Relaxed structures: amorphous La92Hf8 oxide

A learned potential made each cell by melting and quenching, and DFT then relaxed it at 0 K.

A cell of the glass, with its volume free (Hf3La36O60), relaxed in r2SCAN+rVV10:
99
Lattice="11.8149 0 0 0 11.8149 0 0 0 11.8149" pbc="T T T"
O 6.773 1.236 0.116
O 2.762 7.724 0.061
O 4.301 4.637 0.393
O 11.733 6.757 0.429
O 10.397 0.706 0.52
O 11.36 9.723 0.545
O 7.439 9.541 0.703
O 9.533 3.574 0.767
La 6.55 3.831 0.752
O 4.101 0.944 1.033
La 4.426 9.077 1.174
O 2.189 10.413 1.347
La 9.884 5.785 1.367
Hf 7.268 7.538 1.393
La 9.47 10.18 1.661
La 3.029 3.046 1.791
La 1.061 8.398 1.845
O 7.511 5.574 1.954
La 6.19 0.923 2.333
O 2.183 5.451 2.362
La 10.253 2.104 2.463
O 8.988 7.941 2.477
O 5.294 3.161 2.659
O 5.335 10.686 2.731
O 5.874 7.896 2.796
O 0.604 2.785 3.158
O 9.031 0.068 3.265
O 2.916 8.461 3.29
O 11.191 9.316 3.4
La 3.117 11.29 3.362
O 8.167 2.634 3.519
La 4.261 6.224 3.517
O 10.322 5.51 3.67
O 3.374 1.646 3.938
La 0.81 4.996 4.167
La 8.14 4.738 4.64
La 10.088 7.676 4.644
O 6.363 0.631 4.712
La 6.388 9.909 4.692
O 6.012 5.323 4.918
La 10.874 11.093 4.852
O 3.08 4.255 5.031
O 1.325 11.433 4.988
Hf 8.253 1.189 5.062
La 5.093 2.945 5.114
O 4.207 10.322 5.322
O 10.4 1.624 5.366
La 1.556 2.036 5.366
O 0.592 6.985 5.499
O 7.997 8.019 5.587
La 2.272 8.81 5.572
O 3.827 7.082 5.662
O 8.586 11.181 5.91
O 7.794 2.726 6.297
O 0.576 4.065 6.562
O 10.966 9.615 6.571
O 9.425 5.161 6.679
La 5.936 7.103 6.841
O 4.791 1.776 7.091
La 3.062 5.354 7.194
O 6.241 9.595 7.238
La 10.155 3.085 7.287
O 1.97 1.199 7.421
La 4.519 11.332 7.441
La 8.733 9.407 7.476
O 2.52 9.967 7.64
O 5.223 4.749 7.728
La 11.607 6.208 7.69
La 0.616 11.265 7.979
O 4.024 7.283 8.525
O 9.888 7.498 8.522
La 6.364 2.681 8.554
O 6.917 7.156 8.919
O 8.88 2.267 9.191
O 10.788 4.584 9.292
O 6.279 0.165 9.426
La 2.416 2.38 9.402
O 2.717 4.747 9.419
La 8.597 5.713 9.474
O 0.959 7.196 9.455
O 0.075 1.149 9.597
La 2.737 8.823 9.705
O 8.954 10.11 9.781
O 0.662 10.052 9.902
O 2.948 0.183 10.145
O 4.643 2.338 10.145
La 4.938 5.736 10.126
La 6.743 9.116 10.222
O 6.851 4.399 10.312
La 8.459 0.458 10.51
La 10.89 8.351 10.494
La 10.93 2.858 10.815
O 4.761 10.144 10.91
Hf 4.802 0.502 10.951
La 1.812 5.61 11.463
O 8.767 7.039 11.477
O 1.344 3.094 11.626
La 0.863 11.587 11.616
O 5.836 7.446 11.723

A cell of the glass, with its volume free (Hf3La36O60), relaxed in r2SCAN+rVV10:
99
Lattice="11.8407 0 0 0 11.8407 0 0 0 11.8407" pbc="T T T"
O 7.543 1.265 0.235
La 8.505 3.418 0.176
Hf 6.074 9.641 0.153
La 1.68 11.02 0.292
La 0.63 5.111 0.681
O 5.653 5.551 0.823
O 10.855 3.232 0.901
O 7.928 9.999 1.035
La 3.865 7.148 1.111
O 1.352 7.338 1.118
O 5.31 11.304 1.131
La 7.664 6.899 1.192
O 11.716 9.901 1.245
O 1.095 1.343 1.311
O 5.026 2.496 1.251
O 2.767 4.894 1.454
O 9.934 7.586 1.799
O 9.658 0.349 1.911
O 5.794 8.477 1.907
O 8.418 4.782 1.955
La 7.088 0.451 2.536
La 3.246 1.668 2.517
La 9.772 9.959 2.637
O 2.284 10.837 2.647
La 11.227 1.893 2.758
La 6.233 4.237 3.085
La 4.374 10.151 3.083
La 1.057 8.733 3.171
O 0.088 4.249 3.371
O 3.201 7.603 3.425
La 9.95 5.876 3.531
O 7.754 2.367 3.569
O 3.976 3.757 3.744
O 7.234 6.311 3.697
O 4.811 0.56 3.775
La 2.169 5.362 3.762
O 7.982 10.589 4.088
O 0.257 6.858 4.313
O 1.517 1.829 4.48
O 11.077 10.439 4.54
La 7.021 8.413 4.746
O 9.401 4.237 5.108
O 5.004 9.569 5.172
O 9.288 7.356 5.357
Hf 8.247 2.553 5.499
O 1.701 9.183 5.471
La 1.246 11.466 5.515
O 10.13 1.596 5.716
La 3.638 2.728 5.713
O 6.433 3.646 5.723
La 11.705 3.654 5.806
O 2.079 4.508 5.952
La 3.666 7.891 6.127
La 9.26 10.983 6.1
O 5.826 6.953 6.247
La 7.774 5.707 6.316
La 11.667 7.664 6.457
O 3.237 0.487 6.566
O 7.41 1.01 6.566
O 7.437 9.753 6.87
La 5.415 11.116 6.908
O 11.405 5.438 7.357
O 8.544 3.484 7.584
O 10.457 9.275 7.637
O 2.053 7.171 7.798
O 0.417 11.669 7.752
O 4.227 9.349 7.962
La 6.202 2.714 8.074
O 3.721 3.293 8.066
La 10.225 1.733 8.21
O 0.596 2.747 8.229
La 1.853 4.928 8.507
O 8.07 6.643 8.486
La 2.569 1.212 8.645
O 5.084 0.845 8.732
O 9.449 11.524 8.743
La 8.056 9.039 8.952
Hf 11.301 10.461 9.074
La 9.884 5.205 9.208
La 3.037 8.397 9.602
La 6.298 5.956 9.972
O 9.952 2.955 10.139
O 0.947 9.49 10.137
O 6.157 3.484 10.247
O 3.872 6.238 10.343
O 9.889 9.424 10.376
O 6.815 10.755 10.443
O 11.617 6.024 10.521
O 11.483 0.083 10.58
O 1.82 3.938 10.774
O 2.936 0.922 10.935
O 6.664 7.991 10.913
La 5.449 0.911 11.088
La 0.286 2.225 11.062
O 8.348 5.569 11.055
La 9.077 11.524 11.4
La 4.056 3.98 11.555
La 11.269 8.103 11.651
O 3.945 9.246 11.705

A cell of the glass, with its volume free (Hf3La36O60), relaxed in r2SCAN+rVV10:
99
Lattice="11.8002 0 0 0 11.8002 0 0 0 11.8002" pbc="T T T"
O 11.427 1.647 0.012
La 6.404 2.436 0.128
O 4.213 6.46 0.059
Hf 8.001 7.591 0.053
O 6.838 9.227 0.293
O 1.959 3.531 0.518
O 0.57 6.101 0.616
O 3.317 10.07 0.756
La 2.026 1.242 0.916
La 2.403 7.809 0.86
O 8.629 2.323 1.25
O 6.298 0.419 1.293
La 8.239 10.757 1.271
O 10.567 11.282 1.472
La 10.933 7.796 1.74
Hf 10.539 1.55 1.816
O 10.887 3.607 1.946
O 7.491 6.746 1.864
O 6.146 3.627 2.221
La 5.192 6.143 2.185
La 8.779 4.676 2.295
La 4.759 10.72 2.439
O 3.64 1.186 2.718
La 1.123 4.645 2.688
O 0.539 1.38 2.812
O 9.254 9.03 2.792
O 2.702 6.384 2.861
O 0.633 9.004 2.919
O 4.947 8.316 3.139
La 7.373 1.491 3.322
O 10.924 6.002 3.335
O 9.592 0.776 3.577
O 6.985 10.79 3.711
La 10.846 10.525 3.834
La 7.334 8.356 4.004
La 4.655 3.26 4.149
O 8.682 3.357 4.128
La 2.43 8.454 4.243
O 5.809 5.494 4.334
O 2.271 3.482 4.52
O 3.325 10.6 4.52
La 2.177 0.883 4.609
O 6.272 1.996 5.259
La 10.579 2.213 5.386
O 8.328 6.709 5.459
La 10.661 6.77 5.464
O 0.118 0.109 5.552
O 9.404 9.486 5.709
La 7.589 4.354 5.932
O 0.46 8.53 5.886
La 7.593 11.182 6.112
O 9.955 4.373 6.336
La 5.053 6.553 6.25
O 3.363 8.175 6.332
O 6.378 8.862 6.255
O 4.726 4.073 6.355
O 9.24 0.95 6.675
O 3.212 1.349 6.668
O 0.642 5.694 6.772
La 4.138 10.406 6.847
La 2.452 4.036 6.887
La 11.094 10.397 7.239
O 0.296 2.895 7.325
La 8.169 8.009 7.604
O 5.892 11.7 7.63
O 6.662 6.134 7.805
La 1.678 7.574 7.764
La 5.327 2.202 7.916
O 7.488 3.211 7.975
Hf 11.082 4.578 7.996
O 2.155 10.641 8.026
O 3.494 5.96 8.117
O 10.031 6.394 8.347
O 8.342 10.295 8.268
La 1.536 1.128 8.492
O 11.096 0.28 8.9
La 8.998 1.397 8.961
O 3.103 2.969 9.046
O 11.745 9.043 9.008
O 4.685 9.379 9.231
O 9.954 3.584 9.449
La 7.832 4.949 9.54
O 0.62 5.036 9.572
La 4.934 7.13 9.734
La 6.672 10.743 9.839
O 6.52 1.281 9.922
O 7.325 7.368 10.015
O 2.353 7.482 10.161
La 2.526 9.915 10.248
La 11.358 7.27 10.335
La 2.876 4.742 10.512
O 5.867 4.376 10.573
O 1.752 0.217 10.661
O 8.77 11.565 10.893
La 11.054 10.917 10.972
La 11.252 3.972 11.43
O 9.626 8.669 11.638
O 9.271 5.787 11.678
O 0.56 8.968 11.759

A cell of the glass, with its volume free (Hf3La36O60), relaxed in r2SCAN+rVV10:
99
Lattice="11.9145 0 0 0 11.9145 0 0 0 11.9145" pbc="T T T"
La 2.677 2.377 0.254
O 4.379 3.825 0.438
O 8.277 6.809 0.47
O 7.688 9.946 0.519
O 5.396 6.85 0.689
La 3.287 7.708 0.968
O 7.092 0.935 1.124
O 4.039 10.023 1.165
O 0.695 2.87 1.377
O 9.539 2.572 1.644
La 0.552 5.198 1.64
La 9.326 11.187 1.58
O 6.879 3.648 1.71
La 8.805 5.025 1.754
La 1.798 11.023 1.917
La 7.043 8.248 1.997
O 11.449 10.543 2.018
O 3.43 1.028 2.069
La 5.416 11.545 2.203
La 4.93 5.007 2.325
O 2.602 5.673 2.526
O 1.724 8.726 2.492
Hf 7.74 2.051 2.665
O 9.131 9.089 2.942
La 11.409 1.836 3.137
O 10.527 5.855 3.106
La 11.355 8.308 3.11
O 4.781 7.541 3.341
O 7.363 6.13 3.439
O 9.127 0.621 3.545
O 6.587 10.178 3.831
O 1.043 0.205 3.959
O 6.312 1.24 3.96
O 4.052 3.6 3.986
O 8.322 3.358 4.193
O 3.841 11.015 4.172
La 2.979 1.396 4.493
La 2.967 8.466 4.522
O 0.699 3.107 4.581
O 1.004 6.991 4.792
La 2.252 4.934 4.957
La 8.809 9.881 5.049
La 8.961 5.402 5.132
La 5.931 7.046 5.31
O 11.067 9.279 5.268
Hf 5.521 11.023 5.403
La 5.712 3.084 5.554
La 8.69 1.49 5.779
O 3.736 6.521 6.034
O 8.109 7.87 5.995
La 0.537 11.098 6.079
O 5.073 9.26 6.234
O 10.721 0.72 6.293
O 4.668 0.753 6.309
O 6.857 5.053 6.333
O 7.32 11.294 6.371
O 1.856 9.161 6.565
O 9.617 3.675 6.699
O 1.635 1.173 6.8
O 3.76 3.52 6.766
La 11.858 2.829 6.942
La 0.365 7.306 6.956
O 0.906 4.96 7.131
O 7.037 2.195 7.295
La 7.098 8.795 8.045
La 3.451 1.6 8.23
La 3.873 5.318 8.227
La 3.534 8.969 8.208
La 7.87 4.03 8.394
La 6.863 0.317 8.738
O 2.025 7.02 8.664
O 5.342 7.276 8.663
O 8.37 10.519 8.837
O 5.462 10.296 9.027
O 2.586 11.29 8.961
O 11.089 6.492 9.267
O 11.583 9.952 9.417
O 11.574 2.544 9.481
O 5.763 4.436 9.486
O 2.601 3.395 9.624
O 8.351 7.595 9.7
La 0.452 0.112 9.846
La 0.741 4.75 9.799
O 7.994 2.066 9.917
O 4.937 1.17 10.283
La 0.808 8.14 10.426
O 8.367 4.766 10.649
La 9.466 9.806 10.602
La 6.436 6.407 10.652
O 3.015 8.82 10.731
Hf 9.731 6.43 10.803
La 4.011 10.933 10.849
La 9.921 2.491 11.181
O 10.346 0.124 11.32
La 6.221 2.803 11.392
O 1.909 0.137 11.637
O 10.821 4.884 11.711
O 1.526 6.208 11.7
O 10.713 7.974 11.666

A cell of the glass, with its volume free (Hf3La36O60), relaxed in r2SCAN+rVV10:
99
Lattice="11.8672 0 0 0 11.8672 0 0 0 11.8672" pbc="T T T"
La 4.993 11.208 0.037
La 11.143 4.908 0.188
O 4.33 8.907 0.203
La 8.699 7.617 0.425
La 2.126 8.275 0.445
La 1.985 1.694 0.532
La 7.977 11.409 0.64
O 1.157 6.227 0.676
O 7.659 3.992 1.232
O 9.745 0.547 1.546
O 11.109 3.165 1.554
O 0.558 9.62 1.745
O 3.657 0.08 1.835
O 4.531 5.525 1.856
O 10.235 6.382 1.873
O 0.698 0.546 2.041
O 9.322 9.755 1.952
O 6.8 1.208 2.084
O 2.678 3.373 2.074
La 5.229 7.725 2.077
O 6.166 10.164 2.232
La 5.482 3.257 2.258
O 7.478 7.333 2.416
La 8.939 2.476 2.548
O 2.71 7.897 2.877
La 0.213 7.43 2.991
La 2.058 10.946 3.241
La 10.726 11.244 3.223
La 0.61 2.978 3.32
La 5.383 0.083 3.688
La 7.84 9.304 3.668
O 1.118 5.353 3.841
La 3.342 5.497 3.848
La 8.807 5.653 3.797
O 7.06 3.933 3.942
O 10.379 3.736 4.179
O 9.381 0.961 4.479
O 4.772 2.212 4.55
O 4.789 7.252 4.676
O 1.124 0.854 4.772
O 10.826 6.751 4.824
O 0.819 9.588 4.794
O 8.143 7.53 5.085
O 9.668 10.193 5.232
O 3.785 11.028 5.321
O 6.864 10.959 5.264
La 3.011 8.737 5.806
O 2.989 4.294 5.98
La 2.79 1.93 6.126
La 6.335 3.365 6.088
La 0.46 5.376 6.123
Hf 8.592 11.74 6.097
La 10 2.75 6.219
O 8.517 4.655 6.388
La 9.959 8.05 6.438
La 6.363 7.179 6.46
La 0.24 11.104 6.601
O 7.795 1.711 6.72
O 0.444 3.191 6.828
O 1.954 6.943 7.017
O 10.191 0.509 7.265
O 5.683 5.249 7.429
O 4.924 8.677 7.438
La 5.435 11.064 7.413
O 1.915 9.752 7.698
O 1.625 0.819 7.815
O 11.029 6.364 7.949
O 7.728 11.086 7.898
O 4.888 1.523 7.999
La 3.533 5.392 8.037
O 10.991 9.447 8.013
O 8.14 7.596 8.113
La 8.928 5.311 8.584
O 10.003 3.117 8.838
La 0.75 8.062 8.898
La 0.362 2.434 9.12
La 8.352 1.377 9.175
La 8.913 9.579 9.355
La 2.481 11.299 9.421
O 3.587 3.695 9.523
O 6.974 3.487 9.635
O 4.7 10.442 9.638
Hf 5.079 2.308 9.925
La 5.279 8.181 10.036
O 3.154 6.814 10.134
O 0.746 0.623 10.642
O 1.345 9.651 10.628
O 9.369 11.604 10.567
O 6.502 0.899 10.681
O 3.716 1.075 10.858
O 10.392 8.695 10.948
O 1.095 3.654 11.029
O 8.913 5.448 10.973
O 7.294 9.357 11.136
Hf 7.007 4.626 11.364
O 6.299 6.478 11.408
O 5.219 3.545 11.699
La 3.09 4.898 11.679
La 11.374 10.783 11.731
